Relaxed structures from a DFT study of CHC adsorbed on Si-terminated HfSi(210) (axes b < c < a)

They can include metastable forms and reference structures, such as a clean host or a free molecule. Learned potentials proposed many of the starting structures, and made any amorphous part.

A slab (C2HHf24Si24), relaxed in rev-vdW-DF2 with the first 20 atoms held:
51
Lattice="11.48 0 0 -4.7718 9.3161 0 0 0 22.5" pbc="T T F"
Si 0.788 1.233 6
Si 4.815 4.577 6
Si -1.598 5.891 6
Si 2.429 9.235 6
Hf 9.566 1.217 6.156
Hf 3.223 2.393 6.156
Hf 7.18 5.875 6.156
Hf 0.837 7.051 6.156
Hf 6.514 2.595 6.669
Hf 0.172 3.771 6.669
Hf 4.129 7.253 6.669
Hf -2.214 8.428 6.669
Si 4.923 0.411 6.825
Si 8.95 3.754 6.825
Si 2.537 5.069 6.825
Si 6.564 8.412 6.825
Si 2.329 3.303 8.543
Si 7.395 4.618 8.543
Si -0.057 7.961 8.543
Si 5.009 9.276 8.543
Hf 0.746 1.107 8.743
Hf 4.682 4.614 8.745
Hf -1.644 5.761 8.773
Hf 2.3 9.276 8.76
Hf 4.034 1.333 9.226
Hf 1.641 5.992 9.226
Si 6.449 2.526 9.347
Hf 9.176 2.487 9.254
Hf 6.779 7.136 9.255
Si -2.316 8.407 9.342
Si 0.074 3.756 9.357
Si 4.066 7.185 9.393
Si 4.973 3.308 11.248
Hf 2.214 3.376 11.23
Hf 7.394 4.524 11.194
Hf -0.155 8.068 11.172
Hf 5.021 9.194 11.193
Si -0.15 2.047 11.281
Si 2.615 8.107 11.34
Si -2.501 6.726 11.388
Hf 1.611 0.079 11.627
Hf 6.742 1.302 11.645
Hf -0.713 4.723 11.679
Hf 4.27 5.852 11.76
Si 1.491 6.12 11.941
Si 3.992 1.221 12.056
Si 9.073 2.547 12.082
Si 6.671 7.188 12.063
C 2.726 4.953 12.931
C 1.38 4.538 13.087
H 0.892 4.356 14.06

A slab (C2HHf24Si24), relaxed in rev-vdW-DF2 with the first 20 atoms held:
51
Lattice="11.48 0 0 -4.7718 9.3161 0 0 0 22.5" pbc="T T F"
Si 0.788 1.233 6
Si 4.815 4.577 6
Si -1.598 5.891 6
Si 2.429 9.235 6
Hf 9.566 1.217 6.156
Hf 3.223 2.393 6.156
Hf 7.18 5.875 6.156
Hf 0.837 7.051 6.156
Hf 6.514 2.595 6.669
Hf 0.172 3.771 6.669
Hf 4.129 7.253 6.669
Hf -2.214 8.428 6.669
Si 4.923 0.411 6.825
Si 8.95 3.754 6.825
Si 2.537 5.069 6.825
Si 6.564 8.412 6.825
Si 2.329 3.303 8.543
Si 7.395 4.618 8.543
Si -0.057 7.961 8.543
Si 5.009 9.276 8.543
Hf 0.738 1.102 8.766
Hf 4.684 4.609 8.751
Hf -1.648 5.768 8.751
Hf 2.304 9.243 8.758
Hf 9.191 2.478 9.246
Hf 1.643 5.997 9.223
Hf 6.793 7.144 9.244
Hf 4.021 1.34 9.303
Si 6.479 2.5 9.31
Si 0.071 3.762 9.34
Si 4.081 7.16 9.405
Si -2.306 8.411 9.358
Hf 2.227 3.329 11.217
Si 5.033 3.287 11.162
Hf 7.393 4.514 11.177
Hf -0.166 7.991 11.199
Hf 4.989 9.184 11.191
Si -2.551 6.723 11.346
Si -0.149 2.059 11.365
Si 2.577 7.95 11.364
Hf 1.568 0.048 11.626
Hf 6.784 1.226 11.587
Hf -0.814 4.736 11.61
Hf 4.303 5.759 11.772
Si 1.519 5.889 12.005
Si 9.05 2.524 12.066
Si 6.623 7.172 12.062
Si 4.05 1.149 12.168
C 3.89 3.909 12.789
C 3.459 2.666 13.241
H 3.006 2.505 14.228

A slab (C2HHf24Si24), relaxed in rev-vdW-DF2 with the first 20 atoms held:
51
Lattice="11.48 0 0 -4.7718 9.3161 0 0 0 22.5" pbc="T T F"
Si 0.788 1.233 6
Si 4.815 4.577 6
Si -1.598 5.891 6
Si 2.429 9.235 6
Hf 9.566 1.217 6.156
Hf 3.223 2.393 6.156
Hf 7.18 5.875 6.156
Hf 0.837 7.051 6.156
Hf 6.514 2.595 6.669
Hf 0.172 3.771 6.669
Hf 4.129 7.253 6.669
Hf -2.214 8.428 6.669
Si 4.923 0.411 6.825
Si 8.95 3.754 6.825
Si 2.537 5.069 6.825
Si 6.564 8.412 6.825
Si 2.329 3.303 8.543
Si 7.395 4.618 8.543
Si -0.057 7.961 8.543
Si 5.009 9.276 8.543
Hf 0.739 1.115 8.746
Hf 4.69 4.65 8.721
Hf -1.65 5.768 8.765
Hf 2.303 9.27 8.781
Hf 4.018 1.317 9.198
Hf 1.645 6.005 9.245
Hf 6.796 7.148 9.239
Hf 9.19 2.478 9.254
Si 0.073 3.766 9.341
Si -2.313 8.417 9.341
Si 6.463 2.513 9.376
Si 4.086 7.185 9.438
Si 4.816 3.289 11.055
Hf 2.194 3.349 11.163
Hf 7.406 4.535 11.228
Hf -0.126 8.024 11.183
Hf 4.992 9.231 11.203
Si -0.13 2.09 11.325
Si -2.514 6.759 11.355
Si 2.592 8.018 11.429
Hf 1.601 0.108 11.607
Hf -0.763 4.761 11.632
Hf 6.708 1.366 11.76
Hf 4.472 5.769 11.783
Si 3.959 1.207 12.04
Si 6.687 7.289 12.019
Si 9.13 2.558 12.068
Si 1.643 5.875 12.077
C 5.674 4.16 12.701
C 6.563 3.205 13.162
H 7.032 3.315 14.153

A slab (C2HHf24Si24), relaxed in rev-vdW-DF2 with the first 20 atoms held:
51
Lattice="11.48 0 0 -4.7718 9.3161 0 0 0 22.5" pbc="T T F"
Si 0.788 1.233 6
Si 4.815 4.577 6
Si -1.598 5.891 6
Si 2.429 9.235 6
Hf 9.566 1.217 6.156
Hf 3.223 2.393 6.156
Hf 7.18 5.875 6.156
Hf 0.837 7.051 6.156
Hf 6.514 2.595 6.669
Hf 0.172 3.771 6.669
Hf 4.129 7.253 6.669
Hf -2.214 8.428 6.669
Si 4.923 0.411 6.825
Si 8.95 3.754 6.825
Si 2.537 5.069 6.825
Si 6.564 8.412 6.825
Si 2.329 3.303 8.543
Si 7.395 4.618 8.543
Si -0.057 7.961 8.543
Si 5.009 9.276 8.543
Hf 0.747 1.105 8.743
Hf 4.679 4.62 8.752
Hf -1.643 5.761 8.771
Hf 2.298 9.285 8.752
Hf 4.025 1.33 9.229
Hf 1.648 6.004 9.216
Si 6.44 2.528 9.344
Hf 9.172 2.49 9.252
Hf 6.781 7.133 9.257
Si -2.318 8.403 9.344
Si 0.079 3.756 9.377
Si 4.068 7.188 9.364
Hf 2.216 3.381 11.237
Hf 7.383 4.516 11.193
Hf -0.166 8.074 11.175
Hf 5.01 9.19 11.193
Si -0.158 2.031 11.269
Si 4.969 3.308 11.262
Si 2.61 8.107 11.301
Si -2.516 6.72 11.39
Hf 1.595 0.07 11.625
Hf 6.73 1.292 11.638
Hf 4.252 5.855 11.673
Hf -0.694 4.701 11.764
Si 1.512 6.131 11.912
Si 3.979 1.223 12.061
Si 9.06 2.528 12.08
Si 6.633 7.175 12.058
C 1.119 4.534 12.935
C 2.504 4.866 13.048
H 3.004 4.996 14.027

A slab (C2HHf24Si24), relaxed in rev-vdW-DF2 with the first 20 atoms held:
51
Lattice="11.48 0 0 -4.7718 9.3161 0 0 0 22.5" pbc="T T F"
Si 0.788 1.233 6
Si 4.815 4.577 6
Si -1.598 5.891 6
Si 2.429 9.235 6
Hf 9.566 1.217 6.156
Hf 3.223 2.393 6.156
Hf 7.18 5.875 6.156
Hf 0.837 7.051 6.156
Hf 6.514 2.595 6.669
Hf 0.172 3.771 6.669
Hf 4.129 7.253 6.669
Hf -2.214 8.428 6.669
Si 4.923 0.411 6.825
Si 8.95 3.754 6.825
Si 2.537 5.069 6.825
Si 6.564 8.412 6.825
Si 2.329 3.303 8.543
Si 7.395 4.618 8.543
Si -0.057 7.961 8.543
Si 5.009 9.276 8.543
Hf 4.694 4.592 8.743
Hf -1.655 5.773 8.745
Hf 0.732 1.111 8.761
Hf 2.305 9.272 8.813
Hf 4.028 1.345 9.243
Hf 9.168 2.487 9.239
Hf 1.626 5.976 9.21
Hf 6.802 7.135 9.24
Si 0.066 3.754 9.339
Si 4.065 7.169 9.339
Si -2.314 8.422 9.341
Si 6.455 2.523 9.388
Hf 2.243 3.353 11.182
Hf 7.365 4.561 11.186
Hf -0.19 7.981 11.173
Hf 4.955 9.21 11.241
Si -0.14 2.097 11.349
Si -2.53 6.741 11.332
Si 2.428 7.958 11.281
Si 4.95 3.331 11.369
Hf 1.6 0.096 11.628
Hf -0.812 4.758 11.603
Hf 6.79 1.213 11.699
Hf 4.346 5.989 11.694
Si 9.063 2.633 11.999
Si 1.539 5.831 12.045
Si 4.003 1.204 12.065
Si 6.726 7.208 12.057
C 3.847 7.752 12.739
C 3.246 8.987 12.894
H 7.707 0.107 13.874
